Relaxed structures from a DFT study of the aqueous equilibrium [Cd(H2O)7]²⁺ + CH2N5⁻ ⇌ [Cd(CH2N5)(H2O)5]⁺ + 2 H2O; ligand, in any protonation state: 5-aminotetrazolate

They can include metastable forms and fragments. Learned potentials proposed many of the starting structures.

A dissolved species (1 C, 1 Cd, 12 H, 5 N and 5 O atoms, charge +1, singlet), relaxed in B3LYP-D4 in a continuum of water:
24
pbc="F F F"
Cd 0.455 0.176 0.747
N -0.991 0.709 -2.589
C -1.45 -0.408 -1.894
N -2.17 -1.415 -2.393
N -2.33 -2.274 -1.369
N -1.746 -1.811 -0.304
N -1.168 -0.633 -0.604
H -1.223 0.663 -3.581
H -1.356 1.583 -2.201
O -0.733 2.091 1.45
O 2.031 0.989 2.234
O 1.46 1.139 -1.18
O 2.039 -1.571 0.401
O -0.617 -1.362 2.252
H -0.232 2.914 1.329
H -1.543 2.211 0.929
H 1.638 1.359 3.042
H 2.64 0.297 2.539
H 0.754 1.063 -1.87
H 1.627 2.09 -1.087
H 1.608 -2.441 0.401
H 2.454 -1.499 -0.475
H 0 -2.007 2.631
H -1.149 -1.862 1.592

A dissolved species (1 C, 1 Cd, 10 H, 5 N and 4 O atoms, charge +1, singlet), relaxed in B3LYP-D4 in a continuum of water:
21
pbc="F F F"
Cd 0.549 0.603 0.458
N -1.957 -1.9 -0.384
C -1.413 -1.194 -1.451
N -1.853 -1.194 -2.711
N -1.061 -0.32 -3.362
N -0.182 0.178 -2.548
N -0.38 -0.348 -1.323
H -2.775 -2.443 -0.658
H -1.277 -2.512 0.073
O 2.236 -0.622 1.396
O -1.439 0.11 1.604
O 1.568 1.937 -1.219
O 0.757 2.416 1.83
H 2.194 -0.658 2.366
H 2.239 -1.549 1.104
H -1.861 -0.62 1.088
H -1.307 -0.242 2.499
H 1.176 1.519 -2.019
H 2.526 1.796 -1.291
H 1.631 2.837 1.776
H 0.629 2.207 2.77

A dissolved species (1 C, 1 Cd, 12 H, 5 N and 5 O atoms, charge +1, singlet), relaxed in B3LYP-D4 in a continuum of water:
24
pbc="F F F"
Cd 0.522 0.493 0.241
N -2.18 -1.317 -1.343
C -1.553 -1.984 -0.305
N -0.643 -1.41 0.495
N -0.186 -2.399 1.293
N -0.796 -3.501 0.983
N -1.672 -3.283 -0.017
H -2.901 -1.874 -1.8
H -2.54 -0.398 -1.084
O 0.395 -0.105 -2.094
O -1.228 1.998 -0.284
O 2.263 1.865 -0.431
O 0.347 1.552 2.342
O 2.188 -0.834 1.387
H -0.489 -0.524 -2.193
H 0.384 0.66 -2.692
H -1.099 2.891 0.074
H -1.318 2.12 -1.244
H 2.004 2.462 -1.153
H 2.571 2.449 0.282
H 1.129 1.391 2.895
H 0.278 2.519 2.278
H 2.888 -1.149 0.793
H 1.636 -1.624 1.578

A dissolved species (1 C, 1 Cd, 12 H, 5 N and 5 O atoms, charge +1, singlet), relaxed in B3LYP-D4 in a continuum of water:
24
pbc="F F F"
Cd -0.342 -0.473 0.458
N 0.289 2.299 -1.759
C 1.293 1.347 -1.712
N 1.31 0.337 -0.831
N 2.367 -0.429 -1.174
N 2.949 0.103 -2.205
N 2.307 1.229 -2.574
H 0.049 2.689 -0.847
H 0.472 3.04 -2.434
O -2.148 -1.716 1.202
O 0.674 -2.548 -0.229
O -1.722 0.182 -1.407
O -1.159 1.52 1.435
O 0.776 -0.69 2.537
H -2.588 -1.305 1.964
H -1.892 -2.603 1.505
H 1.526 -2.201 -0.569
H 0.907 -3.12 0.519
H -2.616 0.447 -1.139
H -1.301 1.003 -1.748
H -1.232 1.468 2.402
H -2.048 1.753 1.123
H 0.417 -1.414 3.076
H 1.711 -0.915 2.407

A dissolved species (1 C, 1 Cd, 12 H, 5 N and 5 O atoms, charge +1, singlet), relaxed in B3LYP-D4 in a continuum of water:
24
pbc="F F F"
Cd 0.184 0.011 0.746
N -0.844 0.871 -2.614
C -0.252 -0.373 -2.477
N 0.335 -0.79 -1.346
N 0.682 -2.075 -1.569
N 0.321 -2.403 -2.771
N -0.268 -1.355 -3.382
H -1.174 1.055 -3.56
H -0.265 1.641 -2.275
O 0.647 2.294 0.34
O -2.028 0.738 0.073
O 0.386 -2.352 1.24
O -0.687 0.231 2.88
O 2.408 0.042 1.525
H -1.957 0.851 -0.901
H -0.458 -2.754 1.501
H 2.633 0.847 2.018
H -1.184 1.058 2.997
H 0.554 -2.673 0.327
H -2.693 0.043 0.202
H 1.22 2.701 1.011
H 2.597 -0.691 2.133
H -0.162 2.831 0.339
H 0.004 0.252 3.563

A dissolved species (1 C, 1 Cd, 10 H, 5 N and 4 O atoms, charge +1, singlet), relaxed in B3LYP-D4 in a continuum of water:
21
pbc="F F F"
Cd 0.667 -0.2 -0.585
N -2.548 0.899 0.716
C -1.616 0.48 1.659
N -0.449 -0.096 1.332
N 0.195 -0.308 2.497
N -0.546 0.131 3.467
N -1.699 0.631 2.982
H -3.339 1.379 1.145
H -2.89 0.132 0.133
O 2.377 0.714 -1.8
O 2.323 -1.136 0.83
O 0.131 -1.853 -2.069
O -0.663 1.59 -1.322
H 3.143 0.123 -1.887
H 2.119 0.936 -2.711
H 1.915 -0.956 1.707
H 3.162 -0.646 0.825
H 0.838 -2.513 -2.166
H -0.656 -2.359 -1.807
H -1.011 1.472 -2.22
H -1.451 1.579 -0.726

A dissolved species (1 C, 1 Cd, 12 H, 5 N and 5 O atoms, charge +1, singlet), relaxed in B3LYP-D4 in a continuum of water:
24
pbc="F F F"
Cd 0.117 0.242 0.676
N -0.777 0.206 -2.76
C -0.257 -0.998 -2.299
N 0.27 -1.152 -1.074
N 0.598 -2.456 -0.977
N 0.271 -3.047 -2.086
N -0.269 -2.161 -2.949
H -1.123 0.138 -3.717
H -0.117 0.982 -2.682
O 1.105 2.088 -0.453
O -0.229 1.666 2.494
O -1.907 1.098 -0.296
O -1.097 -1.316 1.993
O 2.22 -0.309 1.607
H -1.815 0.838 -1.244
H 2.179 -0.417 2.571
H -0.206 1.201 3.348
H -0.735 -1.437 2.885
H -2.686 0.621 0.031
H 1.963 2.345 -0.078
H 2.529 -1.166 1.27
H 0.558 2.889 -0.403
H 0.466 2.342 2.558
H -1.057 -2.196 1.584

A dissolved species (1 C, 1 Cd, 12 H, 5 N and 5 O atoms, charge +1, singlet), relaxed in B3LYP-D4 in a continuum of water:
24
pbc="F F F"
Cd 0.952 0.159 -0.799
N -3.665 -0.666 2.218
C -2.33 -0.609 1.898
N -1.845 -0.146 0.736
N -0.524 -0.345 0.844
N -0.222 -0.89 1.988
N -1.342 -1.074 2.689
H -3.866 -0.716 3.214
H -4.258 -0.006 1.722
O 0.912 -1.913 -1.938
O 2.414 -0.856 0.819
O 2.446 0.748 -2.452
O 1.407 2.35 -0.035
O -1.131 0.742 -1.846
H 0.945 -2.654 -1.311
H 0.079 -2.036 -2.424
H 3.082 -0.244 1.169
H 1.782 -1.002 1.556
H 2.887 -0.026 -2.84
H 3.164 1.318 -2.127
H 0.849 2.571 0.729
H 1.207 3.032 -0.697
H -1.729 0.571 -1.081
H -1.215 1.691 -2.034

A dissolved species (1 C, 1 Cd, 12 H, 5 N and 5 O atoms, charge +1, singlet), relaxed in B3LYP-D4 in a continuum of water:
24
pbc="F F F"
Cd -0.612 0.422 -0.821
N 2.802 -1.208 3.187
C 2.08 -1.296 2.022
N 1.229 -0.362 1.581
N 0.817 -0.84 0.391
N 1.379 -1.985 0.127
N 2.187 -2.31 1.139
H 2.404 -0.603 3.9
H 3.134 -2.096 3.555
O 1.133 1.559 -1.95
O -0.312 1.856 1.09
O -1.997 2.029 -1.793
O -2.586 -0.563 0.053
O -0.898 -0.918 -2.737
H 1.884 0.969 -2.128
H 0.861 1.891 -2.821
H -1.122 1.927 1.619
H 0.278 1.232 1.588
H -2.629 1.636 -2.418
H -2.545 2.487 -1.134
H -3.318 0.072 0.121
H -2.447 -0.883 0.959
H -1.616 -1.562 -2.617
H -0.108 -1.455 -2.913

A dissolved species with 12 outer waters (1 C, 1 Cd, 36 H, 5 N and 17 O atoms, charge +1, singlet), relaxed in B3LYP-D4 in a continuum of water:
60
pbc="F F F"
Cd 0.41 0.3 -0.591
N -4.573 0.367 2.046
C -3.413 -0.119 1.521
N -2.603 0.566 0.695
N -1.624 -0.305 0.385
N -1.837 -1.438 0.975
N -2.951 -1.371 1.709
H -4.939 -0.129 2.854
H -4.653 1.378 2.101
O 1.183 -1.871 -1.076
O 1.268 0.275 1.562
O 2.466 0.855 -1.722
O 0.364 2.672 -0.47
O -0.721 0.588 -2.662
H 0.755 -2.552 -0.494
H 0.878 -2.032 -2.005
H 2.254 0.36 1.551
H 1.073 -0.542 2.09
H 3.09 0.118 -1.524
H 2.814 1.624 -1.211
H -0.456 2.978 0.003
H 0.279 2.971 -1.405
H -1.689 0.713 -2.482
H -0.418 1.469 -2.994
O -1.901 3.256 0.858
H -2.526 3.806 0.363
H -2.251 2.33 0.783
O 0.002 -3.438 0.756
H -0.364 -4.319 0.591
H -0.774 -2.813 0.835
O -3.334 1.067 -2.031
H -3.572 1.978 -2.262
H -3.223 1.07 -1.055
O -2.153 -4.454 5.378
H -1.496 -5.106 5.087
H -3.004 -4.834 5.11
O 3.977 0.593 1.304
H 4.075 -0.065 0.585
H 3.836 1.449 0.849
O 0.185 -1.841 -3.599
H -0.169 -0.938 -3.424
H 0.847 -1.726 -4.297
O -1.682 -1.943 4.244
H -2.262 -1.857 3.458
H -1.873 -2.834 4.614
O 0.822 -1.977 3.042
H 0.684 -2.645 2.339
H -0.05 -1.945 3.508
O 3.826 -1.323 -0.777
H 2.931 -1.735 -0.865
H 4.44 -1.883 -1.274
O 0.259 3.083 -3.212
H -0.196 3.736 -3.764
H 1.09 2.831 -3.691
O 3.051 2.925 -0.008
H 2.071 3.038 -0.019
H 3.425 3.765 -0.313
O 2.48 1.937 -4.244
H 3.289 2.461 -4.347
H 2.58 1.473 -3.377

A dissolved species with 12 outer waters (1 C, 1 Cd, 36 H, 5 N and 17 O atoms, charge +1, singlet), relaxed in B3LYP-D4 in a continuum of water:
60
pbc="F F F"
Cd 0.287 -0.069 0.852
N -3.272 -0.722 0.464
C -2.538 -1.781 0.959
N -1.206 -1.766 1.129
N -0.893 -3.011 1.542
N -1.971 -3.728 1.608
N -3.034 -2.989 1.248
H -4.267 -0.786 0.669
H -2.88 0.196 0.693
O 0.275 -0.478 -1.501
O -1.397 1.598 0.575
O 1.875 1.533 0.149
O 0.007 0.672 3.112
O 2.267 -1.106 1.605
H -0.665 -0.601 -1.799
H 0.553 0.371 -1.912
H -1.119 2.37 1.113
H -1.551 1.916 -0.349
H 1.538 1.986 -0.657
H 2.076 2.212 0.836
H 0.905 0.678 3.51
H -0.237 1.622 3.045
H 2.946 -0.977 0.892
H 2.161 -2.083 1.734
O 2.386 3.068 2.339
H 3.116 3.702 2.406
H 2.637 2.29 2.893
O -0.341 3.353 2.432
H 0.64 3.45 2.433
H -0.692 4.077 2.971
O -3.439 -2.227 -4.08
H -2.793 -2.849 -4.45
H -3.805 -1.769 -4.853
O 2.722 0.664 3.617
H 2.725 -0.07 2.953
H 3.267 0.37 4.363
O -2.339 -0.52 -2.214
H -2.823 -0.67 -1.366
H -2.732 -1.126 -2.884
O -1.868 2.172 -2.049
H -2.151 1.254 -2.271
H -2.582 2.782 -2.347
O 1.696 -3.729 1.801
H 1.865 -4.251 2.6
H 0.707 -3.547 1.774
O -3.874 3.878 -2.866
H -4.148 4.495 -2.169
H -3.606 4.448 -3.604
O 2.525 -4.434 -0.714
H 2.219 -4.257 0.209
H 1.923 -5.113 -1.053
O 3.859 -0.369 -0.459
H 3.43 -0.951 -1.135
H 3.274 0.416 -0.397
O 2.47 -2.059 -2.145
H 1.612 -1.618 -1.957
H 2.444 -2.91 -1.646
O 0.802 2.156 -2.265
H 1.187 2.513 -3.078
H -0.175 2.322 -2.308

A dissolved species with 12 outer waters (1 C, 1 Cd, 38 H, 5 N and 18 O atoms, charge +1, singlet), relaxed in B3LYP-D4 in a continuum of water:
63
pbc="F F F"
Cd 0.087 0.252 -0.278
N -3.065 1.653 4.117
C -1.962 1.27 3.409
N -1.943 1.01 2.093
N -0.684 0.608 1.858
N 0.025 0.625 2.946
N -0.748 1.036 3.954
H -2.894 2.108 5.019
H -3.815 2.067 3.57
O -0.007 0.208 -2.672
O 1.877 -0.787 1.399
O 2.095 1.367 -0.693
O -0.527 2.666 -0.324
O -2.439 0.175 -0.5
H 0.456 -0.622 -2.94
H 0.568 0.947 -2.989
H 2.781 -0.575 1.08
H 1.669 -0.226 2.173
H 2.888 0.782 -0.644
H 2.072 1.768 -1.588
H -1.363 2.761 0.156
H -0.682 3.091 -1.2
H -2.647 0.62 0.352
H -2.675 0.775 -1.237
O -0.103 -2.077 -0.611
H -1.048 -2.331 -0.795
H 0.218 -2.637 0.135
O 1.305 -2.19 -2.896
H 1.01 -2.876 -3.514
H 0.791 -2.338 -2.061
O 3.823 -2.577 -1.724
H 3.654 -3.321 -1.098
H 2.972 -2.454 -2.202
O 4.087 -0.398 -0.186
H 5.021 -0.166 -0.082
H 4.054 -1.209 -0.768
O -2.686 -2.453 -1.252
H -2.807 -1.524 -0.953
H -2.574 -2.378 -2.228
O 3.33 -4.569 0.132
H 3.024 -5.398 -0.268
H 2.55 -4.22 0.627
O -2.456 1.396 -3.024
H -3.031 1.1 -3.745
H -1.649 0.832 -3.069
O 1.212 -3.362 1.404
H 1.524 -2.435 1.583
H 0.822 -3.685 2.23
O 1.481 2.435 -3.202
H 0.697 3.033 -3.206
H 1.953 2.587 -4.034
O -0.938 3.647 -2.871
H -1.33 4.509 -3.073
H -1.62 2.963 -3.081
O -2.117 -2.13 -3.964
H -2.866 -1.87 -4.523
H -1.537 -1.351 -3.956
O -0.06 1.483 6.565
H 0.728 2.047 6.584
H -0.233 1.301 5.595
O -2.445 2.836 6.848
H -1.549 2.417 6.826
H -2.274 3.788 6.799
